Relaxed crystal structures

Li6Y(BO3)3 (P21/c), relaxed in r2SCAN:
{"group": "P2_1/c", "cell": {"a": 7.163, "b": 16.329, "c": 6.627, "beta": 105.3}, "sites": [["Li", "4e", 0.0461, 0.0299, 0.1705], ["Li", "4e", 0.0604, 0.7047, 0.0466], ["Li", "4e", 0.1935, 0.5345, 0.0558], ["Li", "4e", 0.2148, 0.2057, 0.8659], ["Li", "4e", 0.3635, 0.0527, 0.9175], ["Li", "4e", 0.4291, 0.0035, 0.3238], ["Y", "4e", 0.4196, 0.69, 0.8476], ["B", "4e", 0.0594, 0.615, 0.689], ["B", "4e", 0.2138, 0.1208, 0.4993], ["B", "4e", 0.4151, 0.635, 0.3382], ["O", "4e", 0.0358, 0.0881, 0.4136], ["O", "4e", 0.0771, 0.6981, 0.7283], ["O", "4e", 0.1075, 0.0783, 0.9241], ["O", "4e", 0.2228, 0.5681, 0.771], ["O", "4e", 0.2396, 0.2026, 0.5566], ["O", "4e", 0.3513, 0.6851, 0.1656], ["O", "4e", 0.3804, 0.0739, 0.5392], ["O", "4e", 0.4112, 0.5524, 0.3236], ["O", "4e", 0.493, 0.6734, 0.5286]]}

YBe2B4O8(BO3) (Pna21), relaxed in r2SCAN:
{"group": "Pna2_1", "cell": {"a": 25.601, "b": 4.331, "c": 6.664}, "sites": [["Y", "4a", 0.0805, 0.1363, -0.0005], ["Be", "4a", 0.2067, 0.3364, 0.1381], ["Be", "4a", 0.2092, 0.8339, 0.9144], ["B", "4a", 0.002, 0.4634, 0.4078], ["B", "4a", 0.0566, 0.9754, 0.4282], ["B", "4a", 0.1292, 0.8552, 0.658], ["B", "4a", 0.1303, 0.6268, 0.3273], ["B", "4a", 0.2483, 0.8219, 0.2789], ["O", "4a", 0.0094, 0.78, 0.4399], ["O", "4a", 0.0429, 0.2785, 0.3472], ["O", "4a", 0.0474, 0.6296, 0.9399], ["O", "4a", 0.0827, 0.0083, 0.6217], ["O", "4a", 0.0924, 0.8441, 0.2797], ["O", "4a", 0.146, 0.4211, 0.1882], ["O", "4a", 0.1502, 0.6493, 0.5213], ["O", "4a", 0.1504, 0.9158, 0.8399], ["O", "4a", 0.2166, 0.9711, 0.1437], ["O", "4a", 0.2204, 0.4721, 0.9125], ["O", "4a", 0.248, 0.5069, 0.28]]}

Na2Y2O(BO3)2 (P21/c), relaxed in r2SCAN:
{"group": "P2_1/c", "cell": {"a": 10.571, "b": 6.221, "c": 10.218, "beta": 117.8}, "sites": [["Na", "4e", 0.0237, 0.0581, 0.261], ["Na", "4e", 0.1101, 0.7318, 0.0484], ["Y", "4e", 0.3161, 0.0811, 0.9128], ["Y", "4e", 0.484, 0.5403, 0.1822], ["B", "4e", 0.1837, 0.2477, 0.5805], ["B", "4e", 0.2914, 0.6522, 0.851], ["O", "4e", 0.1019, 0.1648, 0.9438], ["O", "4e", 0.1301, 0.1468, 0.6629], ["O", "4e", 0.1832, 0.7549, 0.3659], ["O", "4e", 0.3325, 0.2373, 0.1338], ["O", "4e", 0.3492, 0.7422, 0.2709], ["O", "4e", 0.3508, 0.0431, 0.4135], ["O", "4e", 0.4737, 0.6243, 0.5969]]}
